Relaxed structures from a DFT study of interstitial Cl in amorphous In-Ga-Zn oxide (In:Ga:Zn = 2:2:1)

They can include metastable forms and reference structures, such as a clean host or a free molecule. Learned potentials proposed many of the starting structures, and made any amorphous part.

A periodic cell (Ga28In28O98Zn14), relaxed in r2SCAN:
168
Lattice="12.8194 0 0 0 12.8194 0 0 0 12.8194" pbc="T T T"
Zn 3.775 11.756 0.108
O 3.56 9.815 0.538
O 10.812 2.012 0.66
O 11.032 6.448 0.663
In 1.477 9.801 0.672
Ga 12.37 5.085 0.811
O 7.981 7.679 0.803
O 12.313 9.327 0.772
O 5.45 12.695 0.755
O 0.973 6.211 0.89
Zn 9.015 9.482 1.04
Ga 6.636 11.286 1.073
In 0.374 0.085 1.274
O 6.229 2.282 1.319
O 2.999 4.02 1.317
In 9.109 5.927 1.305
O 8.599 3.97 1.375
O 11.307 11.812 1.426
In 9.594 0.211 1.463
In 3.013 6.211 1.542
Ga 11.675 7.858 1.626
O 2.162 11.793 1.639
O 8.338 11.306 1.88
O 3.282 1.519 1.974
O 5.903 9.908 1.972
O 4.785 7.467 2.198
O 2.223 8.379 2.183
Ga 5.143 1.205 2.318
O 11.837 4.234 2.32
Zn 6.717 8.1 2.321
Ga 4.122 9.244 2.256
O 10.264 8.843 2.389
Ga 11.168 2.493 2.574
O 12.685 1.409 2.715
In 7.05 3.588 2.72
Zn 11.332 10.526 2.932
O 9.583 1.52 3.011
Ga 3.208 3.339 3.045
Ga 2.906 12.727 3.014
O 6.934 5.714 3.132
O 12.436 7.283 3.24
O 4.702 12.537 3.337
O 9.763 6.165 3.402
O 5.048 2.857 3.612
O 3.356 5.398 3.558
Ga 1.002 8.463 3.568
Zn 5.175 6.203 3.707
O 0.306 10.157 3.701
Zn 8.241 10.692 3.781
O 7.753 8.772 3.864
O 3.895 10.011 4.004
In 11.773 5.302 4.14
O 8.358 3.798 4.331
O 2.107 2.777 4.391
In 9.778 8.119 4.364
O 1.821 12.73 4.424
Ga 8.281 5.582 4.537
O 10.092 10.567 4.463
O 11.291 2.856 4.567
In 0.329 1.539 4.762
O 6.882 11.534 4.763
O 2.094 7.932 4.945
Ga 5.037 11.411 4.918
Ga 2.346 6.109 4.994
In 9.285 2.094 5.071
O 0.817 5.164 5.139
Ga 0.797 11.349 5.064
O 12.166 12.477 5.229
O 7.185 1.575 5.273
O 5.141 7.332 5.256
Ga 3.889 8.748 5.418
O 8.375 6.922 5.733
In 5.481 2.55 5.762
O 9.288 0.143 5.935
In 6.933 8.524 5.89
Ga 10.62 11.743 5.855
O 4.699 0.084 5.999
O 10.897 5.282 6.018
O 11.128 8.185 5.97
Ga 7.422 12.741 6.009
O 6.353 4.465 6.222
O 5.224 9.908 6.23
In 1.962 3.679 6.332
O 3.248 5.551 6.509
O 1.405 10.367 6.47
Zn 11.343 3.535 6.633
O 0.192 2.537 6.691
O 3.709 2.525 6.814
O 8.417 9.75 6.778
In 5.283 5.969 7.119
O 3.246 8.342 7.135
O 1.672 0.128 7.173
Ga 3.433 0.612 7.168
O 9.421 2.966 7.16
Ga 1.405 8.655 7.177
Ga 10.117 9.182 7.16
O 11.084 10.742 7.357
In 11.536 6.576 7.473
Zn 7.649 3.858 7.603
O 0.772 7.007 7.597
O 6.975 12.416 7.729
O 6.349 7.622 7.789
Ga 1.683 11.294 8.211
O 11.312 0.671 8.265
Zn 0.393 1.231 8.267
O 6.231 2.517 8.256
Zn 7.859 10.793 8.329
O 2.08 4.029 8.401
In 4.638 9.382 8.354
O 9.986 7.84 8.454
In 2.645 6.276 8.638
O 3.506 11.257 8.616
Zn 7.998 7.13 8.726
O 1.05 9.486 8.825
In 9.901 1.959 8.913
O 11.756 4.87 8.86
Ga 6.784 0.929 8.982
O 3.698 1.055 8.967
In 4.103 3.102 9.014
O 8.002 5.16 9.011
O 4.539 5.19 9.056
O 6.36 10.062 9.282
In 11.387 11.697 9.293
Ga 0.605 4.169 9.501
O 0.67 12.226 9.495
O 3.723 7.904 9.621
O 9.352 10.763 9.604
O 8.456 0.771 9.752
O 0.358 2.398 9.915
Ga 4.09 12.442 10.094
O 1.383 5.693 10.236
Ga 0.274 8.727 10.321
O 5.846 0.315 10.473
In 10.03 8.856 10.498
O 11.71 7.428 10.6
O 8.279 7.781 10.595
O 11.844 10.058 10.615
O 10.295 2.959 10.678
Ga 7.61 4.779 10.751
In 10.948 5.421 10.755
Ga 6.089 10.275 11.035
O 4.325 10.841 11.124
O 4.021 3.32 11.221
Zn 4.51 5.246 11.211
In 8.914 12.101 11.218
Zn 1.326 12.793 11.18
O 7.307 3.053 11.319
O 11.014 12.585 11.378
In 11.985 2.138 11.642
O 6.35 5.799 11.619
In 3.726 8.533 11.572
O 3.181 0.367 11.682
O 1.541 8.55 11.661
O 9.159 5.203 11.8
Zn 1.472 6.509 11.887
Ga 7.098 7.442 11.936
O 5.789 8.677 11.918
O 12.282 4.303 11.991
O 7.265 11.088 12.137
In 6.342 1.406 12.191
O 3.485 6.517 12.324
O 9.838 10.143 12.296
Ga 11.576 10.894 12.397
In 9.101 2.921 12.462
O 0.56 11.482 12.462
O 0.93 1.494 12.597
O 8.371 0.806 12.686
In 2.867 2.404 12.71

A periodic cell (ClGa28In28O98Zn14, charge -1), relaxed in r2SCAN:
169
Lattice="12.8194 0 0 0 12.8194 0 0 0 12.8194" pbc="T T T"
Zn 3.788 11.723 0.126
O 3.551 9.799 0.567
O 10.837 2.005 0.684
O 11.011 6.414 0.677
In 1.464 9.791 0.705
O 5.461 12.659 0.745
Ga 12.386 5.086 0.808
O 7.983 7.626 0.821
O 12.306 9.302 0.809
O 0.937 6.273 0.889
O 5.629 2.525 1.026
Zn 9.031 9.429 1.062
Ga 6.672 11.281 1.103
In 0.364 0.073 1.27
O 8.488 3.904 1.307
In 9.093 5.851 1.31
O 2.85 4.025 1.359
O 11.306 11.801 1.433
In 9.572 0.211 1.525
In 2.971 6.218 1.573
Ga 11.682 7.814 1.646
O 2.116 11.75 1.673
O 8.385 11.209 1.883
O 3.211 1.487 2.022
O 5.902 9.911 1.995
Ga 5.113 1.129 2.225
O 4.775 7.469 2.206
O 2.208 8.372 2.224
O 11.876 4.226 2.311
Zn 6.709 8.097 2.318
Ga 4.121 9.243 2.285
O 10.268 8.786 2.425
Ga 11.325 2.458 2.589
In 6.865 3.562 2.55
O 0.071 1.462 2.717
Zn 11.3 10.502 2.941
Cl 7.292 0.985 2.958
Ga 3.151 3.301 3.047
Ga 2.84 12.708 3.045
O 6.875 5.667 3.089
O 10.006 1.297 3.185
O 12.435 7.234 3.265
O 4.616 12.476 3.327
O 9.726 6.069 3.397
O 4.992 2.904 3.592
O 3.318 5.421 3.573
Ga 0.976 8.445 3.602
Zn 5.145 6.2 3.712
O 0.271 10.134 3.741
Zn 8.22 10.707 3.826
O 7.737 8.775 3.876
O 3.89 9.981 4.031
O 8.268 3.688 4.205
In 11.77 5.238 4.17
In 9.731 8.022 4.363
O 2.131 2.76 4.459
Ga 8.204 5.465 4.501
O 10.076 10.579 4.473
O 1.816 12.704 4.496
O 11.363 2.945 4.599
In 0.351 1.531 4.815
Ga 5.029 11.421 4.915
O 6.884 11.552 4.862
Ga 2.33 6.111 5.023
O 2.062 7.936 4.996
In 9.3 2.106 5.075
Ga 0.77 11.328 5.092
O 0.815 5.149 5.184
O 5.129 7.32 5.267
O 12.166 12.486 5.272
Ga 3.885 8.738 5.446
In 5.44 2.569 5.663
O 8.312 6.841 5.672
O 7.262 1.734 5.854
In 6.921 8.5 5.891
Ga 10.602 11.752 5.852
O 4.718 0.115 5.988
O 9.273 0.147 5.966
O 10.895 5.295 6.049
O 11.09 8.17 5.955
Ga 7.405 12.761 6.126
O 6.35 4.455 6.21
O 5.213 9.902 6.25
In 1.982 3.679 6.374
O 3.254 5.553 6.527
O 1.406 10.369 6.501
O 0.216 2.532 6.74
Zn 11.38 3.557 6.682
O 8.394 9.716 6.803
O 3.749 2.537 6.851
In 5.301 5.947 7.132
Ga 10.108 9.181 7.149
O 1.712 0.137 7.218
Ga 3.472 0.626 7.193
O 9.489 2.985 7.172
O 3.252 8.324 7.167
Ga 1.414 8.653 7.194
O 11.068 10.74 7.36
In 11.541 6.584 7.488
Zn 7.628 3.759 7.585
O 0.771 7.012 7.617
O 6.357 7.606 7.792
O 6.924 12.365 7.828
Ga 1.704 11.296 8.237
O 11.338 0.654 8.287
Zn 0.416 1.222 8.302
O 2.106 4.034 8.433
In 4.652 9.367 8.377
Zn 7.853 10.754 8.368
O 6.239 2.576 8.477
O 9.991 7.84 8.457
O 3.527 11.239 8.645
In 2.665 6.282 8.653
Zn 8.006 7.104 8.729
O 1.069 9.482 8.847
In 9.92 1.945 8.908
O 11.78 4.866 8.87
Ga 6.791 0.932 9.033
O 3.749 1.038 8.993
In 4.143 3.103 9.045
O 8.007 5.136 8.976
O 4.55 5.208 9.068
O 6.38 9.984 9.33
In 11.386 11.682 9.309
Ga 0.629 4.171 9.524
O 0.68 12.214 9.522
O 9.35 10.75 9.631
O 3.732 7.903 9.654
O 8.487 0.755 9.757
O 0.385 2.4 9.932
Ga 4.118 12.419 10.119
O 1.39 5.712 10.243
Ga 0.283 8.724 10.336
O 5.876 0.269 10.521
In 10.031 8.842 10.509
O 11.719 7.419 10.608
O 8.291 7.744 10.604
O 11.846 10.045 10.619
O 10.342 2.933 10.678
Ga 7.622 4.753 10.716
In 10.96 5.414 10.758
Ga 6.106 10.241 11.075
O 4.342 10.806 11.147
O 3.984 3.338 11.216
Zn 4.513 5.243 11.231
In 8.902 12.102 11.245
Zn 1.351 12.784 11.202
O 7.357 3.026 11.27
O 10.998 12.555 11.399
O 6.366 5.767 11.61
In 3.734 8.526 11.604
O 3.21 0.342 11.706
In 12.028 2.144 11.664
O 1.547 8.556 11.68
O 9.171 5.171 11.788
Zn 1.476 6.519 11.893
Ga 7.111 7.407 11.948
O 12.312 4.306 11.988
O 5.801 8.644 11.964
In 6.286 1.469 12.175
O 7.293 11.049 12.166
O 9.854 10.084 12.313
In 9.125 2.875 12.427
O 3.483 6.505 12.357
Ga 11.566 10.881 12.413
O 0.555 11.459 12.462
O 0.963 1.475 12.599
O 8.346 0.811 12.726
In 2.939 2.4 12.771

A periodic cell (ClGa28In28O98Zn14, charge -1), relaxed in HSE06:
169
Lattice="12.8194 0 0 0 12.8194 0 0 0 12.8194" pbc="T T T"
Zn 3.797 11.724 0.116
O 3.539 9.802 0.555
O 10.863 2.022 0.674
O 11.023 6.426 0.708
In 1.46 9.796 0.701
O 5.472 12.65 0.748
Ga 12.395 5.108 0.834
O 7.98 7.609 0.819
O 12.312 9.307 0.84
O 0.976 6.248 0.884
O 5.653 2.504 1.028
Zn 9.04 9.42 1.075
Ga 6.678 11.271 1.092
In 0.348 0.074 1.258
O 8.495 3.914 1.298
O 2.88 4.013 1.35
In 9.104 5.85 1.296
O 11.299 11.804 1.438
In 9.574 0.197 1.534
In 2.989 6.204 1.562
Ga 11.677 7.83 1.674
O 2.092 11.76 1.672
O 8.38 11.204 1.883
O 3.219 1.484 2.009
O 5.894 9.899 1.963
Ga 5.113 1.115 2.223
O 4.765 7.466 2.205
O 2.208 8.393 2.215
O 11.892 4.227 2.325
Zn 6.701 8.1 2.309
Ga 4.112 9.239 2.274
In 6.877 3.543 2.534
O 10.266 8.786 2.454
Ga 11.323 2.461 2.584
O 0.05 1.444 2.717
Cl 7.282 0.975 2.963
Ga 3.161 3.294 3.039
Zn 11.305 10.504 2.961
Ga 2.828 12.712 3.039
O 6.858 5.634 3.079
O 9.975 1.329 3.155
O 12.46 7.229 3.263
O 4.598 12.477 3.33
O 9.721 6.064 3.381
O 4.995 2.903 3.589
O 3.315 5.418 3.559
Ga 0.991 8.451 3.599
Zn 5.141 6.195 3.708
O 0.271 10.128 3.768
Zn 8.214 10.702 3.84
O 7.726 8.769 3.883
O 3.913 9.969 4.028
O 8.253 3.676 4.201
In 11.794 5.241 4.17
O 2.127 2.76 4.444
In 9.702 7.999 4.364
Ga 8.197 5.455 4.463
O 10.07 10.612 4.475
O 1.803 12.703 4.488
O 11.349 2.929 4.598
In 0.348 1.53 4.805
Ga 5.025 11.411 4.912
O 6.875 11.557 4.866
Ga 2.339 6.109 5.015
O 2.089 7.928 4.972
In 9.284 2.104 5.067
Ga 0.763 11.335 5.105
O 0.834 5.14 5.174
O 5.129 7.308 5.269
O 12.166 12.495 5.291
Ga 3.893 8.726 5.441
In 5.442 2.596 5.648
O 8.299 6.819 5.641
O 9.258 0.161 5.945
O 7.242 1.74 5.852
O 11.051 8.167 5.941
In 6.916 8.475 5.9
Ga 10.592 11.771 5.854
O 4.712 0.081 6
O 10.934 5.299 6.04
Ga 7.386 12.772 6.125
O 6.336 4.448 6.233
O 5.218 9.88 6.253
In 1.987 3.671 6.359
O 3.255 5.558 6.523
O 1.379 10.38 6.523
O 0.223 2.53 6.721
Zn 11.368 3.539 6.651
O 3.759 2.536 6.835
O 8.38 9.689 6.806
In 5.292 5.94 7.133
Ga 10.099 9.184 7.144
O 1.726 0.146 7.237
Ga 3.482 0.63 7.191
O 9.493 2.968 7.187
O 3.244 8.34 7.161
Ga 1.416 8.672 7.222
O 11.034 10.753 7.362
In 11.542 6.593 7.477
Zn 7.624 3.755 7.601
O 0.762 7.031 7.607
O 6.372 7.57 7.783
O 6.949 12.384 7.836
Ga 1.699 11.311 8.247
O 11.324 0.655 8.317
Zn 0.401 1.226 8.3
O 2.103 4.041 8.405
In 4.627 9.386 8.372
Zn 7.838 10.743 8.36
O 6.242 2.585 8.514
O 10.013 7.843 8.453
In 2.665 6.286 8.642
Zn 8.011 7.081 8.739
O 3.514 11.243 8.668
In 9.918 1.946 8.93
O 11.778 4.905 8.888
O 1.074 9.49 8.867
Ga 6.789 0.937 9.048
O 3.781 1.044 8.984
In 4.145 3.105 9.042
O 8.022 5.118 8.998
O 4.532 5.207 9.057
O 6.355 9.984 9.316
In 11.372 11.68 9.316
Ga 0.629 4.193 9.49
O 0.661 12.218 9.519
O 3.719 7.918 9.646
O 9.336 10.743 9.635
O 8.483 0.768 9.776
O 0.381 2.435 9.927
Ga 4.122 12.432 10.127
O 1.399 5.718 10.226
Ga 0.28 8.736 10.348
O 5.875 0.29 10.54
In 10.029 8.846 10.505
O 11.717 7.436 10.627
O 8.299 7.743 10.603
O 11.837 10.045 10.613
O 10.355 2.915 10.696
Ga 7.65 4.742 10.736
In 10.978 5.45 10.767
Ga 6.108 10.234 11.065
O 4.357 10.815 11.149
O 3.95 3.346 11.206
Zn 4.523 5.24 11.228
In 8.898 12.099 11.236
Zn 1.331 12.771 11.207
O 7.383 3.026 11.313
O 10.967 12.505 11.403
O 6.382 5.76 11.601
In 3.735 8.529 11.596
O 3.194 0.337 11.696
In 12.067 2.229 11.679
O 1.548 8.558 11.684
O 9.202 5.177 11.789
Zn 1.497 6.519 11.884
Ga 7.115 7.402 11.94
O 5.802 8.634 11.937
O 12.313 4.353 12.005
In 6.331 1.451 12.196
O 7.295 11.052 12.15
O 9.861 10.037 12.319
In 9.152 2.865 12.441
O 3.497 6.515 12.354
Ga 11.548 10.878 12.41
O 0.537 11.455 12.468
O 0.963 1.481 12.599
O 8.37 0.801 12.74
In 2.943 2.395 12.764

A periodic cell (Ga28In28O98Zn14), relaxed in HSE06:
168
Lattice="12.8194 0 0 0 12.8194 0 0 0 12.8194" pbc="T T T"
Zn 3.779 11.762 0.101
O 3.549 9.82 0.526
O 10.832 2.027 0.659
O 11.048 6.456 0.692
In 1.474 9.807 0.665
Ga 12.38 5.098 0.841
O 7.98 7.665 0.798
O 12.319 9.334 0.791
O 5.461 12.687 0.759
O 1.009 6.18 0.887
Zn 9.025 9.479 1.049
Ga 6.643 11.277 1.061
In 0.36 0.09 1.263
O 6.261 2.246 1.341
O 3.021 4.007 1.308
In 9.123 5.934 1.29
O 8.601 3.991 1.355
O 11.302 11.816 1.432
In 9.601 0.203 1.472
In 3.031 6.195 1.53
Ga 11.674 7.876 1.644
O 2.141 11.807 1.638
O 5.895 9.899 1.941
O 8.334 11.303 1.879
O 3.288 1.516 1.96
O 4.774 7.464 2.195
O 2.223 8.401 2.17
Ga 4.114 9.241 2.243
Ga 5.137 1.197 2.319
O 11.847 4.237 2.346
Zn 6.71 8.105 2.31
O 10.264 8.845 2.409
Ga 11.17 2.492 2.583
O 12.68 1.399 2.713
In 7.064 3.587 2.694
O 9.575 1.529 2.992
Ga 3.21 3.334 3.037
Zn 11.335 10.53 2.952
Ga 2.892 12.733 3.01
O 6.923 5.689 3.121
O 12.463 7.284 3.232
O 4.682 12.544 3.341
O 9.763 6.17 3.386
O 3.357 5.391 3.543
O 5.046 2.855 3.599
Ga 1.022 8.473 3.564
Zn 5.171 6.203 3.702
O 0.305 10.151 3.724
Zn 8.228 10.696 3.793
O 7.737 8.774 3.869
O 3.915 9.999 3.999
In 11.801 5.34 4.134
O 8.344 3.785 4.317
O 2.106 2.773 4.379
In 9.745 8.115 4.364
O 1.808 12.725 4.42
Ga 8.284 5.572 4.5
O 10.081 10.581 4.466
O 11.272 2.811 4.575
In 0.326 1.529 4.755
O 6.871 11.556 4.764
O 2.124 7.922 4.918
Ga 5.034 11.401 4.917
Ga 2.36 6.106 4.985
In 9.264 2.083 5.06
O 0.838 5.157 5.121
Ga 0.791 11.35 5.076
O 12.163 12.475 5.242
O 7.171 1.59 5.316
O 5.141 7.319 5.258
Ga 3.899 8.737 5.411
In 5.468 2.575 5.732
O 8.365 6.904 5.698
O 9.269 0.144 5.916
In 6.928 8.497 5.9
Ga 10.608 11.751 5.854
O 4.694 0.053 6.009
O 10.941 5.284 6.003
O 11.091 8.178 5.956
Ga 7.4 12.75 6.023
O 6.334 4.45 6.243
O 5.232 9.888 6.229
In 1.963 3.672 6.316
O 3.252 5.555 6.505
O 1.378 10.376 6.492
Zn 11.328 3.511 6.583
O 0.202 2.532 6.671
O 3.718 2.524 6.801
O 8.402 9.719 6.785
In 5.277 5.959 7.119
O 3.24 8.361 7.127
O 1.686 0.137 7.19
Ga 3.444 0.616 7.169
O 9.427 2.95 7.171
Ga 1.409 8.673 7.207
Ga 10.108 9.18 7.157
O 11.052 10.748 7.359
In 11.538 6.58 7.461
Zn 7.638 3.837 7.62
O 0.766 7.025 7.588
O 6.989 12.429 7.749
O 6.363 7.582 7.778
Ga 1.68 11.31 8.219
O 11.3 0.671 8.29
Zn 0.378 1.234 8.263
O 6.228 2.529 8.314
In 4.613 9.401 8.349
Zn 7.843 10.778 8.325
O 2.073 4.038 8.373
O 10.008 7.837 8.452
In 2.642 6.277 8.63
O 3.496 11.261 8.638
Zn 8.003 7.103 8.738
O 1.056 9.494 8.846
In 9.898 1.955 8.929
O 11.756 4.915 8.883
Ga 6.78 0.934 9.003
O 3.73 1.06 8.959
In 4.106 3.105 9.011
O 8.003 5.137 9.029
O 4.519 5.191 9.044
O 6.336 10.052 9.274
In 11.376 11.694 9.295
Ga 0.604 4.189 9.47
O 0.652 12.229 9.491
O 3.707 7.92 9.612
O 9.341 10.756 9.606
O 8.453 0.78 9.771
O 0.35 2.431 9.911
Ga 4.094 12.455 10.104
O 1.39 5.698 10.223
Ga 0.272 8.74 10.335
O 5.844 0.335 10.498
In 10.028 8.861 10.494
O 11.707 7.449 10.625
O 8.289 7.779 10.595
O 11.836 10.06 10.608
O 10.305 2.937 10.692
Ga 7.633 4.765 10.769
In 10.969 5.459 10.768
Ga 6.088 10.271 11.028
O 4.338 10.852 11.127
O 3.973 3.336 11.203
Zn 4.516 5.247 11.203
In 8.919 12.094 11.212
Zn 1.307 12.784 11.182
O 7.324 3.054 11.374
O 10.994 12.543 11.38
O 6.364 5.794 11.609
In 3.726 8.537 11.564
O 3.164 0.366 11.673
In 12.016 2.212 11.655
O 1.543 8.551 11.665
O 9.187 5.207 11.794
Zn 1.49 6.509 11.881
Ga 7.101 7.439 11.927
O 5.789 8.669 11.894
O 12.277 4.34 12.013
O 7.266 11.093 12.122
In 6.395 1.378 12.215
O 3.498 6.527 12.322
O 9.843 10.112 12.297
Ga 11.563 10.896 12.391
In 9.128 2.914 12.472
O 0.547 11.481 12.467
O 0.928 1.504 12.596
O 8.404 0.792 12.694
In 2.868 2.402 12.699
